Relaxed structures: Fm-3m YB12(110) on P21/m HfSe3(001)

1 cell of YB12(110) on 2 of HfSe3(001), with [1-10] along [100]; the film is strained by +1.6% and −0.6% in the plane and +0.2% along its normal. The learned potential PET-MAD placed the film on the substrate, for up to three pairs of terminations. DFT then relaxed up to 6 Å on each side of the interface, with the rest of the substrate held and the rest of the film rigid, and the same atoms of each slab alone.

The interface (48 B, 12 Hf, 36 Se and 4 Y atoms), relaxed in r2SCAN+rVV10:
100
Lattice="0 5.3766 0 -7.4461 0 0 0 0 50.4" pbc="T T F"
Se -6.514 5.163 6.94
Se -2.791 5.163 6.94
Se -6.521 2.143 6.962
Se -2.799 2.143 6.962
Hf -4.657 0.96 8.562
Hf -0.933 0.96 8.562
Se -4.654 3.65 9.552
Se -0.931 3.65 9.552
Se -6.516 0.956 10.532
Se -2.793 0.956 10.532
Hf -6.515 3.645 11.519
Hf -2.792 3.645 11.519
Se -4.654 2.452 13.116
Se -0.931 2.452 13.116
Se -4.654 4.816 13.148
Se -0.931 4.816 13.148
Se -6.515 1.014 16.359
Se -2.792 1.014 16.359
Se -6.515 3.378 16.391
Se -2.792 3.378 16.391
Hf -4.654 2.184 17.989
Hf -0.931 2.184 17.989
Se -4.654 4.875 18.967
Se -0.931 4.875 18.967
Se -6.515 2.185 19.955
Se -2.792 2.185 19.955
Hf -6.515 4.876 20.934
Hf -2.792 4.876 20.934
Se -4.654 3.683 22.532
Se -0.931 3.683 22.532
Se -4.654 0.67 22.564
Se -0.931 0.67 22.564
Se -6.515 2.244 25.774
Se -2.792 2.244 25.774
Se -6.515 4.609 25.806
Se -2.792 4.609 25.806
Hf -4.654 3.415 27.404
Hf -0.931 3.415 27.404
Se -4.649 0.689 28.444
Se -0.843 0.697 28.356
Se -6.493 3.349 29.387
Se -2.808 3.369 29.373
Hf -2.642 0.66 30.285
Hf -6.541 0.592 30.441
Se -0.912 1.959 31.799
Se -0.977 4.637 31.92
Se -4.512 1.392 32.047
Se -4.769 4.003 32.181
B -3.459 1.9 34.028
B -5.755 3.629 34.024
B -3.749 3.612 34.042
B -1.032 4.992 33.991
B -6.16 1.99 34.209
B -2.2 0.942 34.637
B -7.334 0.922 34.664
B -7.033 4.526 34.783
B -2.477 4.529 34.781
B -4.755 2.527 34.965
B -1.035 3.675 35.371
B -1.04 1.945 35.48
Y -4.757 0.083 35.697
B -7.221 4.536 36.533
B -2.286 4.536 36.533
B -7.391 1.009 36.568
B -2.127 1.007 36.558
B -4.748 2.615 36.658
B -3.374 1.86 37.45
B -6.029 3.651 37.431
B -3.471 3.651 37.437
B -6.132 1.861 37.456
B -1.033 5.335 37.475
B -4.754 0.991 38.187
B -4.751 4.578 38.243
Y -1.03 2.784 38.332
B -1.029 0.07 39.207
B -6 1.859 39.231
B -3.505 1.86 39.228
B -5.996 3.661 39.233
B -3.509 3.662 39.235
B -7.186 0.968 40.079
B -2.317 0.968 40.077
B -4.753 2.753 40.138
B -7.183 4.556 40.08
B -2.321 4.556 40.081
Y -4.752 0.071 40.858
B -1.031 1.898 40.877
B -1.029 3.626 40.871
B -7.295 0.999 41.901
B -2.211 0.996 41.901
B -4.749 2.751 41.871
B -7.295 4.528 41.899
B -2.209 4.526 41.902
B -1.029 0.076 42.75
B -6.089 1.908 42.761
B -3.414 1.905 42.764
B -6.085 3.621 42.76
B -3.416 3.619 42.767
B -4.755 0.986 43.255
B -4.749 4.542 43.261
Y -1.033 2.763 43.442

The strained slab of Fm-3m YB12(110) alone (48 B and 4 Y atoms), relaxed in r2SCAN+rVV10:
52
Lattice="0 5.3766 0 -7.4461 0 0 0 0 23.04" pbc="T T F"
B -5.548 3.426 6.798
B -3.792 3.426 6.798
B -6.095 1.866 6.917
B -3.245 1.867 6.917
B -0.947 4.848 7.03
B -7.244 0.77 7.407
B -2.096 0.77 7.407
B -6.9 4.307 7.503
B -2.44 4.308 7.504
B -4.67 2.241 7.762
B -0.947 3.493 8.16
B -0.947 1.771 8.276
Y -4.67 5.261 8.433
B -7.094 4.372 9.302
B -2.246 4.372 9.303
B -7.319 0.836 9.363
B -2.022 0.835 9.362
B -4.67 2.3 9.459
B -6.075 1.678 10.25
B -3.266 1.677 10.248
B -5.899 3.463 10.194
B -3.441 3.463 10.196
B -0.947 5.116 10.233
B -4.67 0.824 10.952
B -4.67 4.408 11.028
Y -0.947 2.61 11.127
B -5.917 1.671 12.014
B -3.423 1.672 12.011
B -5.913 3.473 12.016
B -3.427 3.474 12.018
B -0.947 5.259 11.99
B -7.104 0.781 12.862
B -2.235 0.781 12.86
B -4.671 2.566 12.921
B -7.101 4.369 12.862
B -2.238 4.369 12.864
Y -4.67 5.26 13.641
B -0.949 1.711 13.66
B -0.947 3.439 13.654
B -7.213 0.812 14.684
B -2.129 0.808 14.684
B -4.667 2.563 14.654
B -7.212 4.34 14.682
B -2.127 4.338 14.685
B -6.007 1.72 15.544
B -3.332 1.717 15.547
B -6.003 3.434 15.543
B -0.947 5.265 15.533
B -3.334 3.431 15.55
B -4.673 0.799 16.038
B -4.667 4.354 16.044
Y -0.951 2.576 16.225

The interface (48 B, 12 Hf, 36 Se and 4 Y atoms), relaxed in r2SCAN+rVV10:
100
Lattice="0 5.3766 0 -7.4461 0 0 0 0 50.4" pbc="T T F"
Se -6.521 2.143 6.773
Se -2.799 2.143 6.773
Se -6.514 5.163 6.752
Se -2.791 5.163 6.752
Hf -4.657 0.96 8.373
Hf -0.933 0.96 8.373
Se -4.654 3.65 9.363
Se -0.931 3.65 9.363
Se -6.516 0.956 10.343
Se -2.793 0.956 10.343
Hf -6.515 3.645 11.33
Hf -2.792 3.645 11.33
Se -4.654 2.452 12.928
Se -0.931 2.452 12.928
Se -4.654 4.816 12.96
Se -0.931 4.816 12.96
Se -6.515 1.014 16.171
Se -2.792 1.014 16.171
Se -6.515 3.378 16.203
Se -2.792 3.378 16.203
Hf -4.654 2.184 17.8
Hf -0.931 2.184 17.8
Se -4.654 4.875 18.779
Se -0.931 4.875 18.779
Se -6.515 2.185 19.767
Se -2.792 2.185 19.767
Hf -6.515 4.876 20.746
Hf -2.792 4.876 20.746
Se -4.654 3.683 22.343
Se -0.931 3.683 22.343
Se -4.654 0.67 22.375
Se -0.931 0.67 22.375
Se -6.515 2.244 25.586
Se -2.792 2.244 25.586
Se -6.515 4.609 25.618
Se -2.792 4.609 25.618
Hf -4.654 3.415 27.216
Hf -0.931 3.415 27.216
Se -4.654 0.727 28.226
Se -0.931 0.727 28.245
Se -6.519 3.413 29.159
Se -2.788 3.413 29.158
Hf -6.518 0.726 30.213
Hf -2.79 0.726 30.213
Se -4.654 2.029 31.681
Se -0.931 2.101 31.728
Se -0.931 4.732 31.727
Se -4.654 4.789 31.674
B -0.931 1.559 33.757
B -0.932 5.274 33.757
Y -4.653 3.409 34.103
B -7.394 2.513 34.947
B -1.915 2.513 34.947
B -7.368 4.328 34.941
B -1.942 4.328 34.941
B -4.655 0.826 35.226
B -6.084 1.623 35.766
B -3.225 1.622 35.767
B -6.041 5.205 35.763
B -3.269 5.205 35.762
B -0.932 3.432 36.03
B -4.655 2.48 36.507
B -4.655 4.292 36.5
Y -0.932 0.711 36.734
B -5.889 1.636 37.612
B -3.421 1.637 37.613
B -5.826 5.147 37.616
B -3.483 5.148 37.615
B -0.932 3.444 37.681
B -4.655 0.754 38.52
B -7.1 2.484 38.488
B -2.211 2.485 38.49
B -7.05 4.305 38.478
B -2.259 4.306 38.478
B -0.933 1.551 39.375
Y -4.655 3.371 39.377
B -0.929 5.191 39.377
B -7.045 4.28 40.227
B -2.265 4.28 40.225
B -4.655 0.768 40.262
B -7.158 2.475 40.269
B -2.151 2.475 40.272
B -0.933 3.541 41.047
B -5.981 1.561 41.144
B -3.325 1.558 41.146
B -5.842 5.132 41.123
B -3.467 5.133 41.122
Y -0.93 0.682 41.95
B -4.654 4.136 42.05
B -4.654 2.399 42.173
B -0.933 3.661 42.766
B -6.129 1.615 42.964
B -3.176 1.619 42.97
B -5.68 5.122 43.065
B -3.633 5.121 43.067
B -4.652 1.135 43.502
B -6.855 4.021 43.493
B -2.462 4.013 43.484
B -1.802 2.474 43.662
B -0.054 2.476 43.662

The strained slab of Fm-3m YB12(110) alone (48 B and 4 Y atoms), relaxed in r2SCAN+rVV10:
52
Lattice="0 5.3766 0 -7.4461 0 0 0 0 23.04" pbc="T T F"
Y -4.658 3.254 6.675
B -0.95 1.235 6.927
B -0.931 4.978 6.985
B -6.978 4.126 7.418
B -2.336 4.129 7.422
B -4.657 0.933 7.496
B -7.338 2.451 7.582
B -1.977 2.454 7.569
B -5.681 5.064 8.225
B -3.633 5.065 8.225
B -6.036 1.496 8.406
B -3.278 1.495 8.404
B -0.934 3.643 8.392
B -4.657 2.394 9.185
B -4.657 4.129 9.283
Y -0.933 0.658 9.42
B -0.934 3.488 10.122
B -5.87 5.14 10.131
B -3.443 5.141 10.131
B -5.954 1.575 10.174
B -3.357 1.576 10.171
B -7.165 2.481 11.016
B -2.148 2.482 11.017
B -7.078 4.293 11.013
B -2.235 4.294 11.014
B -4.656 0.75 11.077
B -0.935 1.526 11.94
Y -4.657 3.346 11.942
B -0.931 5.166 11.942
B -4.657 0.743 12.828
B -7.16 2.45 12.834
B -2.153 2.45 12.838
B -7.047 4.255 12.792
B -2.267 4.255 12.79
B -0.934 3.516 13.613
B -5.982 1.536 13.709
B -3.327 1.533 13.712
B -5.844 5.107 13.688
B -3.469 5.108 13.687
Y -0.932 0.657 14.516
B -4.655 4.111 14.616
B -4.656 2.374 14.738
B -0.935 3.636 15.331
B -6.131 1.59 15.529
B -3.178 1.595 15.535
B -5.682 5.097 15.631
B -3.635 5.096 15.632
B -2.464 3.988 16.05
B -4.654 1.11 16.068
B -6.857 3.996 16.058
B -1.804 2.45 16.228
B -0.056 2.451 16.228

The interface (48 B, 12 Hf, 36 Se and 4 Y atoms), relaxed in r2SCAN+rVV10:
100
Lattice="0 5.3766 0 -7.4461 0 0 0 0 51.2" pbc="T T F"
Se -6.521 2.143 6.696
Se -2.799 2.143 6.696
Se -6.514 5.163 6.675
Se -2.791 5.163 6.675
Hf -4.657 0.96 8.296
Hf -0.933 0.96 8.296
Se -4.654 3.65 9.286
Se -0.931 3.65 9.286
Se -6.516 0.956 10.266
Se -2.793 0.956 10.266
Hf -6.515 3.645 11.253
Hf -2.792 3.645 11.253
Se -4.654 2.452 12.851
Se -0.931 2.452 12.851
Se -4.654 4.816 12.883
Se -0.931 4.816 12.883
Se -6.515 1.014 16.094
Se -2.792 1.014 16.094
Se -6.515 3.378 16.126
Se -2.792 3.378 16.126
Hf -4.654 2.184 17.723
Hf -0.931 2.184 17.723
Se -4.654 4.875 18.702
Se -0.931 4.875 18.702
Se -6.515 2.185 19.69
Se -2.792 2.185 19.69
Hf -6.515 4.876 20.669
Hf -2.792 4.876 20.669
Se -4.654 0.67 22.298
Se -0.931 0.67 22.298
Se -4.654 3.683 22.266
Se -0.931 3.683 22.266
Se -6.515 2.244 25.509
Se -2.792 2.244 25.509
Se -6.515 4.609 25.541
Se -2.792 4.609 25.541
Hf -4.654 3.415 27.139
Hf -0.931 3.415 27.139
Se -4.646 0.714 28.124
Se -0.932 0.713 28.162
Se -6.497 3.395 29.097
Se -2.819 3.402 29.102
Hf -6.486 0.684 30.108
Hf -2.832 0.702 30.121
Se -0.906 2.056 31.543
Se -0.908 4.707 31.597
Se -4.663 1.916 31.715
Se -4.65 4.929 31.817
B -1.205 1.614 33.522
B -1.003 5.194 33.579
B -2.238 2.651 34.286
B -0.049 0.778 34.477
B -2.135 4.321 34.575
B -3.482 0.088 35.18
B -3.518 1.798 35.193
Y -7.025 3.633 35.203
B -2.095 2.908 36.018
B -7.146 0.88 36.109
B -4.636 2.746 36.087
B -4.587 4.553 36.12
B -2.271 4.647 36.259
B -0.887 1.983 36.925
B -5.824 0.07 36.972
B -5.905 1.895 36.952
B -1.053 0.199 37.081
B -3.409 3.591 37.08
B -7.137 2.859 37.84
B -7.15 4.596 37.787
Y -3.446 0.984 37.878
B -0.941 1.89 38.741
B -5.916 0.104 38.763
B -0.909 0.077 38.838
B -5.941 1.928 38.781
B -3.422 3.647 38.766
B -4.692 4.58 39.614
B -7.157 0.986 39.703
B -4.712 2.797 39.657
B -2.139 2.783 39.653
B -2.134 4.566 39.673
B -3.423 0.129 40.436
B -3.422 1.859 40.446
Y -7.15 3.678 40.513
B -7.135 0.958 41.43
B -4.594 2.736 41.444
B -4.601 4.569 41.387
B -2.244 2.786 41.457
B -2.278 4.638 41.491
B -5.803 0.084 42.185
B -1.071 0.184 42.331
B -5.805 1.813 42.302
B -1.022 1.887 42.293
B -3.431 3.677 42.39
B -7.186 4.669 42.92
B -7.199 2.849 42.981
Y -3.456 1.046 43.194
B -6.035 0.364 43.931
B -6.222 1.986 44.123
B -3.734 3.709 44.051
B -4.929 4.676 44.449
B -5.072 3.016 44.579

The strained slab of Fm-3m YB12(110) alone (48 B and 4 Y atoms), relaxed in r2SCAN+rVV10:
52
Lattice="0 5.3766 0 -7.4461 0 0 0 0 24" pbc="T T F"
B -0.904 1.805 6.669
B -2.277 0.969 7.089
B -2.076 2.878 7.114
B -0.638 0.374 7.237
B -2.057 4.583 7.238
B -3.387 0.076 7.941
B -3.392 1.948 8.02
Y -7.057 3.555 7.987
B -4.684 2.719 8.816
B -7.27 0.639 8.923
B -4.534 4.528 8.874
B -2.036 2.822 8.957
B -2.303 4.561 9.096
B -5.806 0.015 9.722
B -5.965 1.835 9.673
B -0.858 1.873 9.75
B -3.437 3.483 9.863
B -1.119 0.091 9.957
B -7.146 4.547 10.546
Y -3.466 0.957 10.649
B -7.118 2.786 10.622
B -5.896 0.025 11.541
B -0.914 1.808 11.549
B -5.936 1.842 11.556
B -3.414 3.538 11.563
B -0.911 5.367 11.655
B -4.701 2.705 12.449
B -2.128 2.691 12.445
B -4.681 4.488 12.406
B -7.147 0.894 12.495
B -2.123 4.474 12.465
B -3.413 0.037 13.228
B -3.412 1.767 13.238
Y -7.14 3.586 13.305
B -7.125 0.865 14.222
B -4.584 2.644 14.236
B -2.233 2.694 14.249
B -4.591 4.477 14.179
B -2.268 4.546 14.283
B -5.793 5.369 14.977
B -1.061 0.091 15.123
B -5.795 1.721 15.094
B -1.012 1.796 15.085
B -3.42 3.585 15.182
B -7.176 4.577 15.712
B -7.188 2.757 15.773
Y -3.446 0.954 15.986
B -6.025 0.272 16.723
B -3.724 3.617 16.843
B -6.211 1.894 16.916
B -4.918 4.584 17.241
B -5.062 2.924 17.371
